Relaxed point defects in Rh2WO6 (P42/mnm)

Each is one defect in a periodic cell, named by the atoms that it adds and removes. Nearby atoms may have rearranged, and its site needn't be the most stable one. Unless it was free, the lattice is the bulk crystal's, which may come from another functional.

One interstitial Ga atom (GaO48Rh16W8, net moment 2.9 μB), relaxed in r2SCAN with the lattice free:
73
Lattice="9.2888 0 0 0 9.2888 0 -4.6444 -4.6444 9.1838" pbc="T T T"
O 1.362 1.372 0.002
O 3.228 3.256 0.02
O 7.903 3.28 0.026
W 0.04 4.637 0.024
W 4.609 4.634 0.024
O 1.42 6.015 0.02
O 6.034 5.991 0.026
O 3.287 7.899 0.002
W 4.566 0.055 0.096
W 0.082 9.216 0.096
O 8.378 0.885 1.431
O 5.544 3.717 1.448
O 8.394 5.554 1.448
O 5.56 8.386 1.431
O 3.706 0.938 1.474
Rh 2.292 2.343 1.546
Rh 6.98 2.323 1.535
O 0.893 3.741 1.467
O 3.756 5.53 1.467
Rh 2.357 6.928 1.546
Rh 6.957 6.948 1.535
O 0.943 8.333 1.474
Rh -0.028 -0.042 3.046
Rh 4.677 0.024 3.046
O -1.426 -1.44 3.124
O 3.271 -1.39 3.117
O 1.378 1.372 3.117
O 6.074 1.422 3.124
O -1.402 3.21 3.144
Rh -0.007 4.647 3.056
Rh 4.656 4.624 3.056
O 6.05 6.061 3.144
O 3.218 3.227 3.16
O 1.431 6.044 3.16
W 2.388 -2.251 4.495
W 2.26 2.233 4.495
W 6.967 -2.293 4.567
O 0.943 -0.971 4.589
O 5.589 -0.913 4.572
O -0.94 0.895 4.572
O 3.705 0.953 4.589
W 6.97 2.275 4.567
O 0.912 3.665 4.601
O 5.614 3.701 4.566
O -0.965 5.57 4.566
O 3.736 5.606 4.601
O -1.432 -1.437 6.042
O 3.19 -1.413 6.034
O 1.459 1.395 6.034
O 6.081 1.419 6.042
O -1.46 3.178 6.038
O 6.109 6.093 6.038
Rh -0.003 -0.013 6.12
Rh 4.652 -0.005 6.12
O 3.221 3.229 6.063
Rh -0.135 4.613 6.09
Rh 4.784 4.658 6.09
O 1.428 6.042 6.063
Ga 2.324 4.635 6.888
O -0.916 -3.788 7.741
O 3.731 -3.757 7.713
Rh -2.324 -2.326 7.655
Rh 2.302 -2.194 7.686
O -3.748 -0.897 7.733
O 0.866 -0.869 7.738
O -0.892 0.879 7.733
O 3.782 0.851 7.738
Rh 2.347 2.176 7.686
Rh -2.316 2.308 7.655
O 0.918 3.739 7.713
O -3.724 3.77 7.741
O 1.353 -3.241 9.174
O 3.295 3.223 9.174
